Relaxed crystal structures

Ag2HfF6 (P-62m), relaxed in r2SCAN:
{"group": "P-62m", "cell": {"a": 6.143, "c": 3.411}, "sites": [["Ag", "2c", "1/3", "2/3", 0], ["Hf", "1b", 0, 0, 0.5], ["F", "3f", 0.2279, 0, 0], ["F", "3g", 0.664, 0, 0.5]]}

Cs2HfBr6 (Fm-3m), relaxed in r2SCAN:
{"group": "Fm-3m", "cell": {"a": 10.974}, "sites": [["Cs", "8c", 0.25, 0.25, 0.25], ["Hf", "4a", 0, 0, 0], ["Br", "24e", 0.2386, 0, 0]]}
